Relaxed structures from a DFT study of CH3C(CH)C(CH2)CH2 adsorbed on Ru(10-15)

They can include metastable forms and reference structures, such as a clean host or a free molecule. Learned potentials proposed many of the starting structures, and made any amorphous part.

A slab (C6H8Ru80), relaxed in rev-vdW-DF2 with the first 40 atoms held:
94
Lattice="12.5651 0 0 -1.1695 10.7792 0 0 0 25" pbc="T T F"
Ru 6.883 0.747 6
Ru 6.591 3.442 6
Ru 6.299 6.136 6
Ru 6.006 8.831 6
Ru 0.308 0.034 6.134
Ru 0.016 2.728 6.134
Ru -0.276 5.423 6.134
Ru -0.569 8.118 6.134
Ru 4.544 1.856 6.803
Ru 4.252 4.551 6.803
Ru 3.96 7.246 6.803
Ru 3.667 9.941 6.803
Ru 10.535 1.143 6.937
Ru 10.242 3.838 6.937
Ru 9.95 6.533 6.937
Ru 9.657 9.227 6.937
Ru 2.498 0.271 7.607
Ru 2.205 2.966 7.607
Ru 1.913 5.661 7.607
Ru 1.621 8.355 7.607
Ru 8.196 2.252 7.741
Ru 7.903 4.947 7.741
Ru 7.611 7.642 7.741
Ru 7.318 10.337 7.741
Ru 0.159 1.381 8.411
Ru -0.134 4.075 8.411
Ru -0.426 6.77 8.411
Ru -0.718 9.465 8.411
Ru 6.149 0.667 8.544
Ru 5.857 3.362 8.544
Ru 5.564 6.057 8.544
Ru 5.272 8.752 8.544
Ru 10.385 2.49 9.214
Ru 10.092 5.185 9.214
Ru 9.8 7.88 9.214
Ru 9.508 10.574 9.214
Ru 3.81 1.777 9.348
Ru 3.518 4.471 9.348
Ru 3.225 7.166 9.348
Ru 2.933 9.861 9.348
Ru 8.351 0.903 10.01
Ru 8.061 3.606 10.02
Ru 7.754 6.302 9.985
Ru 7.483 8.978 10.016
Ru 1.769 0.194 10.106
Ru 1.478 2.886 10.118
Ru 1.176 5.58 10.111
Ru 0.893 8.274 10.114
Ru 6.003 2.009 10.794
Ru 5.701 4.707 10.799
Ru 5.405 7.41 10.793
Ru 5.123 10.108 10.794
Ru 11.966 1.3 10.932
Ru 11.675 4.003 10.947
Ru 11.406 6.691 10.944
Ru 11.087 9.381 10.95
Ru 3.934 0.431 11.635
Ru 3.641 3.118 11.644
Ru 3.339 5.813 11.633
Ru 3.056 8.513 11.646
Ru 9.63 2.398 11.737
Ru 8.755 10.484 11.744
Ru 9.352 5.078 11.761
Ru 9.075 7.803 11.843
Ru 1.575 1.543 12.317
Ru 1.314 4.213 12.325
Ru 1.038 6.944 12.322
Ru 0.722 9.622 12.318
Ru 7.555 0.82 12.473
Ru 7.233 3.481 12.474
Ru 6.919 6.197 12.518
Ru 6.642 8.94 12.472
Ru 11.907 2.629 13.086
Ru 11.432 8.111 13.115
Ru 11.016 10.77 13.089
Ru 5.311 1.933 13.234
Ru 4.989 4.611 13.236
Ru 11.641 5.353 13.159
Ru 4.701 7.341 13.23
Ru 4.434 10.024 13.232
C 8.82 6.404 13.384
H 7.745 6.511 14.038
C 9.708 5.74 14.35
H 8.523 3.919 14.574
C 10.827 6.491 14.946
C 10.772 7.944 15.089
C 9.111 4.626 15.188
H 9.766 8.366 15.199
C -0.585 5.689 15.279
H 0.312 6.208 15.624
H 9.876 4.043 15.717
H 11.831 4.705 15.732
H 11.507 8.369 15.783
H 8.432 5.062 15.944

A slab (C6H8Ru80), relaxed in rev-vdW-DF2 with the first 40 atoms held:
94
Lattice="12.5651 0 0 -1.1695 10.7792 0 0 0 25" pbc="T T F"
Ru 6.883 0.747 6
Ru 6.591 3.442 6
Ru 6.299 6.136 6
Ru 6.006 8.831 6
Ru 0.308 0.034 6.134
Ru 0.016 2.728 6.134
Ru -0.276 5.423 6.134
Ru -0.569 8.118 6.134
Ru 4.544 1.856 6.803
Ru 4.252 4.551 6.803
Ru 3.96 7.246 6.803
Ru 3.667 9.941 6.803
Ru 10.535 1.143 6.937
Ru 10.242 3.838 6.937
Ru 9.95 6.533 6.937
Ru 9.657 9.227 6.937
Ru 2.498 0.271 7.607
Ru 2.205 2.966 7.607
Ru 1.913 5.661 7.607
Ru 1.621 8.355 7.607
Ru 8.196 2.252 7.741
Ru 7.903 4.947 7.741
Ru 7.611 7.642 7.741
Ru 7.318 10.337 7.741
Ru 0.159 1.381 8.411
Ru -0.134 4.075 8.411
Ru -0.426 6.77 8.411
Ru -0.718 9.465 8.411
Ru 6.149 0.667 8.544
Ru 5.857 3.362 8.544
Ru 5.564 6.057 8.544
Ru 5.272 8.752 8.544
Ru 10.385 2.49 9.214
Ru 10.092 5.185 9.214
Ru 9.8 7.88 9.214
Ru 9.508 10.574 9.214
Ru 3.81 1.777 9.348
Ru 3.518 4.471 9.348
Ru 3.225 7.166 9.348
Ru 2.933 9.861 9.348
Ru 8.345 0.901 10.015
Ru 8.053 3.602 10.007
Ru 7.766 6.301 10.01
Ru 7.465 8.991 9.985
Ru 1.763 0.19 10.114
Ru 1.477 2.889 10.113
Ru 1.183 5.583 10.112
Ru 0.883 8.274 10.11
Ru 5.992 2.011 10.783
Ru 5.705 4.713 10.796
Ru 5.433 7.404 10.793
Ru 5.126 10.097 10.769
Ru 11.965 1.297 10.934
Ru 11.68 3.994 10.931
Ru 11.382 6.688 10.934
Ru 11.093 9.383 10.931
Ru 3.903 0.442 11.619
Ru 3.031 8.498 11.633
Ru 9.636 2.41 11.724
Ru 3.636 3.117 11.656
Ru 9.33 5.101 11.75
Ru 3.336 5.811 11.661
Ru 9.032 7.804 11.747
Ru 8.753 10.486 11.728
Ru 1.572 1.534 12.323
Ru 1.285 4.234 12.326
Ru 0.989 6.925 12.327
Ru 0.7 9.618 12.323
Ru 7.599 0.839 12.495
Ru 7.25 3.544 12.458
Ru 6.994 6.189 12.461
Ru 6.661 8.898 12.545
Ru 11.887 2.654 13.078
Ru 11.587 5.344 13.078
Ru 11.291 8.043 13.078
Ru 11.009 10.739 13.08
Ru 5.025 4.649 13.219
Ru 4.338 9.982 13.216
Ru 5.275 1.948 13.27
Ru 4.716 7.288 13.251
C 5.826 8.934 14.429
C 8.265 0.891 14.55
H 8.985 0.085 14.719
H 8.655 1.888 14.782
C 6.905 0.644 14.968
H 5.687 7.936 14.972
C 5.263 10.043 15.171
C 6.043 1.776 15.271
H 6.564 2.688 15.583
H 5.141 1.572 15.862
C 4.345 9.762 16.344
H 3.396 10.315 16.267
H 4.096 8.693 16.39
H 4.824 10.055 17.292

A slab (C6H8Ru80), relaxed in rev-vdW-DF2 with the first 40 atoms held:
94
Lattice="12.5651 0 0 -1.1695 10.7792 0 0 0 25" pbc="T T F"
Ru 6.883 0.747 6
Ru 6.591 3.442 6
Ru 6.299 6.136 6
Ru 6.006 8.831 6
Ru 0.308 0.034 6.134
Ru 0.016 2.728 6.134
Ru -0.276 5.423 6.134
Ru -0.569 8.118 6.134
Ru 4.544 1.856 6.803
Ru 4.252 4.551 6.803
Ru 3.96 7.246 6.803
Ru 3.667 9.941 6.803
Ru 10.535 1.143 6.937
Ru 10.242 3.838 6.937
Ru 9.95 6.533 6.937
Ru 9.657 9.227 6.937
Ru 2.498 0.271 7.607
Ru 2.205 2.966 7.607
Ru 1.913 5.661 7.607
Ru 1.621 8.355 7.607
Ru 8.196 2.252 7.741
Ru 7.903 4.947 7.741
Ru 7.611 7.642 7.741
Ru 7.318 10.337 7.741
Ru 0.159 1.381 8.411
Ru -0.134 4.075 8.411
Ru -0.426 6.77 8.411
Ru -0.718 9.465 8.411
Ru 6.149 0.667 8.544
Ru 5.857 3.362 8.544
Ru 5.564 6.057 8.544
Ru 5.272 8.752 8.544
Ru 10.385 2.49 9.214
Ru 10.092 5.185 9.214
Ru 9.8 7.88 9.214
Ru 9.508 10.574 9.214
Ru 3.81 1.777 9.348
Ru 3.518 4.471 9.348
Ru 3.225 7.166 9.348
Ru 2.933 9.861 9.348
Ru 8.348 0.908 10.008
Ru 8.051 3.6 10.01
Ru 7.757 6.294 10.005
Ru 7.465 8.995 10.004
Ru 1.771 0.193 10.11
Ru 1.474 2.885 10.105
Ru 1.18 5.58 10.11
Ru 0.886 8.278 10.108
Ru 6.005 2.022 10.801
Ru 5.707 4.706 10.794
Ru 5.413 7.413 10.783
Ru 5.128 10.102 10.796
Ru 11.968 1.301 10.933
Ru 11.679 3.991 10.931
Ru 11.386 6.686 10.933
Ru 11.094 9.386 10.929
Ru 3.623 3.117 11.644
Ru 3.329 5.798 11.603
Ru 3.032 8.512 11.638
Ru 3.927 0.423 11.663
Ru 9.628 2.409 11.746
Ru 9.345 5.104 11.724
Ru 9.062 7.801 11.706
Ru 8.757 10.495 11.735
Ru 1.583 1.529 12.32
Ru 1.286 4.226 12.316
Ru 1 6.918 12.316
Ru 0.694 9.618 12.325
Ru 7.553 0.837 12.466
Ru 7.241 3.502 12.482
Ru 7.009 6.205 12.496
Ru 6.703 8.914 12.515
Ru 11.886 2.656 13.08
Ru 11.596 5.347 13.08
Ru 11.306 8.043 13.078
Ru 11.009 10.736 13.077
Ru 5.319 1.944 13.229
Ru 4.612 7.352 13.241
Ru 4.41 10.057 13.226
Ru 5.014 4.595 13.293
C 7.731 6.31 14.541
H 8.793 6.58 14.542
C 7.261 8.772 14.627
H 8.344 8.924 14.699
C 4.787 5.886 14.822
C 6.81 7.395 14.764
H 7.508 5.368 15.049
C 5.439 7.099 15.227
H 6.698 9.529 15.183
H 3.872 5.612 15.379
H 4.966 8.995 16.21
C 4.863 7.911 16.369
H 3.794 7.694 16.497
H 5.381 7.666 17.313

A slab (C6H8Ru80), relaxed in rev-vdW-DF2 with the first 40 atoms held:
94
Lattice="12.5651 0 0 -1.1695 10.7792 0 0 0 25" pbc="T T F"
Ru 6.883 0.747 6
Ru 6.591 3.442 6
Ru 6.299 6.136 6
Ru 6.006 8.831 6
Ru 0.308 0.034 6.134
Ru 0.016 2.728 6.134
Ru -0.276 5.423 6.134
Ru -0.569 8.118 6.134
Ru 4.544 1.856 6.803
Ru 4.252 4.551 6.803
Ru 3.96 7.246 6.803
Ru 3.667 9.941 6.803
Ru 10.535 1.143 6.937
Ru 10.242 3.838 6.937
Ru 9.95 6.533 6.937
Ru 9.657 9.227 6.937
Ru 2.498 0.271 7.607
Ru 2.205 2.966 7.607
Ru 1.913 5.661 7.607
Ru 1.621 8.355 7.607
Ru 8.196 2.252 7.741
Ru 7.903 4.947 7.741
Ru 7.611 7.642 7.741
Ru 7.318 10.337 7.741
Ru 0.159 1.381 8.411
Ru -0.134 4.075 8.411
Ru -0.426 6.77 8.411
Ru -0.718 9.465 8.411
Ru 6.149 0.667 8.544
Ru 5.857 3.362 8.544
Ru 5.564 6.057 8.544
Ru 5.272 8.752 8.544
Ru 10.385 2.49 9.214
Ru 10.092 5.185 9.214
Ru 9.8 7.88 9.214
Ru 9.508 10.574 9.214
Ru 3.81 1.777 9.348
Ru 3.518 4.471 9.348
Ru 3.225 7.166 9.348
Ru 2.933 9.861 9.348
Ru 8.35 0.904 10.012
Ru 8.052 3.604 10.013
Ru 7.761 6.296 10.01
Ru 7.468 8.99 10.015
Ru 1.758 0.195 10.095
Ru 1.473 2.881 10.123
Ru 1.176 5.565 10.107
Ru 0.884 8.279 10.124
Ru 5.998 2.014 10.789
Ru 5.704 4.714 10.793
Ru 5.405 7.403 10.793
Ru 5.117 10.102 10.793
Ru 11.972 1.298 10.928
Ru 11.674 3.991 10.925
Ru 11.382 6.677 10.925
Ru 11.106 9.403 10.927
Ru 3.917 0.416 11.648
Ru 3.631 3.13 11.648
Ru 3.333 5.817 11.61
Ru 3.06 8.518 11.579
Ru 9.63 2.411 11.739
Ru 9.332 5.101 11.753
Ru 9.023 7.795 11.772
Ru 8.746 10.493 11.756
Ru 1.574 1.509 12.332
Ru 1.276 4.203 12.321
Ru 1 6.889 12.383
Ru 0.721 9.567 12.416
Ru 7.536 0.81 12.472
Ru 7.231 3.526 12.475
Ru 6.983 6.199 12.471
Ru 6.682 8.911 12.472
Ru 12.137 0.001 13.08
Ru 11.891 2.646 13.073
Ru 11.549 5.284 13.084
Ru 11.23 8.045 13.079
Ru 5.313 1.951 13.216
Ru 5.009 4.648 13.242
Ru 4.648 7.346 13.305
Ru 4.419 10.089 13.254
C 0.778 8.27 14.031
C 1.64 7.246 14.575
H -0.207 8.284 14.662
C 3.112 7.374 14.793
C 3.789 8.668 14.929
H 3.086 9.538 14.908
H 3.497 5.233 15.043
C 3.971 6.229 15.064
H 1.422 5.25 15.448
H -0.08 6.201 15.408
C 1.013 6.264 15.559
H 4.535 8.741 15.731
H 4.735 6.329 15.843
H 1.199 6.59 16.599

A slab (C6H8Ru80), relaxed in rev-vdW-DF2 with the first 40 atoms held:
94
Lattice="12.5651 0 0 -1.1695 10.7792 0 0 0 25" pbc="T T F"
Ru 6.883 0.747 6
Ru 6.591 3.442 6
Ru 6.299 6.136 6
Ru 6.006 8.831 6
Ru 0.308 0.034 6.134
Ru 0.016 2.728 6.134
Ru -0.276 5.423 6.134
Ru -0.569 8.118 6.134
Ru 4.544 1.856 6.803
Ru 4.252 4.551 6.803
Ru 3.96 7.246 6.803
Ru 3.667 9.941 6.803
Ru 10.535 1.143 6.937
Ru 10.242 3.838 6.937
Ru 9.95 6.533 6.937
Ru 9.657 9.227 6.937
Ru 2.498 0.271 7.607
Ru 2.205 2.966 7.607
Ru 1.913 5.661 7.607
Ru 1.621 8.355 7.607
Ru 8.196 2.252 7.741
Ru 7.903 4.947 7.741
Ru 7.611 7.642 7.741
Ru 7.318 10.337 7.741
Ru 0.159 1.381 8.411
Ru -0.134 4.075 8.411
Ru -0.426 6.77 8.411
Ru -0.718 9.465 8.411
Ru 6.149 0.667 8.544
Ru 5.857 3.362 8.544
Ru 5.564 6.057 8.544
Ru 5.272 8.752 8.544
Ru 10.385 2.49 9.214
Ru 10.092 5.185 9.214
Ru 9.8 7.88 9.214
Ru 9.508 10.574 9.214
Ru 3.81 1.777 9.348
Ru 3.518 4.471 9.348
Ru 3.225 7.166 9.348
Ru 2.933 9.861 9.348
Ru 8.337 0.893 10.008
Ru 8.045 3.607 10.009
Ru 7.76 6.291 10.011
Ru 7.468 8.988 10.008
Ru 1.768 0.188 10.107
Ru 1.467 2.886 10.103
Ru 1.184 5.585 10.106
Ru 0.896 8.277 10.109
Ru 6 2.015 10.779
Ru 5.713 4.723 10.795
Ru 5.426 7.403 10.795
Ru 5.104 10.081 10.772
Ru 11.971 1.306 10.936
Ru 11.68 3.992 10.935
Ru 11.387 6.688 10.93
Ru 11.099 9.385 10.93
Ru 3.927 0.405 11.625
Ru 3.617 3.142 11.605
Ru 9.644 2.405 11.714
Ru 9.342 5.12 11.74
Ru 3.345 5.821 11.653
Ru 9.051 7.796 11.737
Ru 3.055 8.521 11.682
Ru 8.766 10.474 11.735
Ru 1.593 1.533 12.311
Ru 1.291 4.233 12.318
Ru 1 6.926 12.322
Ru 0.704 9.619 12.322
Ru 7.61 0.829 12.479
Ru 6.977 6.216 12.471
Ru 6.673 8.917 12.463
Ru 7.288 3.5 12.554
Ru 11.945 2.658 13.094
Ru 11.601 5.351 13.078
Ru 11.306 8.044 13.078
Ru 11.014 10.737 13.08
Ru 4.736 7.348 13.22
Ru 5.224 1.944 13.264
Ru 4.978 4.698 13.253
Ru 4.453 10.023 13.255
C 8.398 2.082 13.881
H 9.501 2.19 14.059
C 7.582 2.869 14.743
C 6.213 2.369 15.077
C 5.115 3.319 15.069
C 5.863 0.965 15.19
H 6.697 0.26 15.313
H 9.144 4.26 15.284
H 5.414 4.394 15.253
H 4.185 3.065 15.589
C 8.199 3.873 15.691
H 4.967 0.727 15.774
H 7.536 4.732 15.874
H 8.4 3.395 16.666
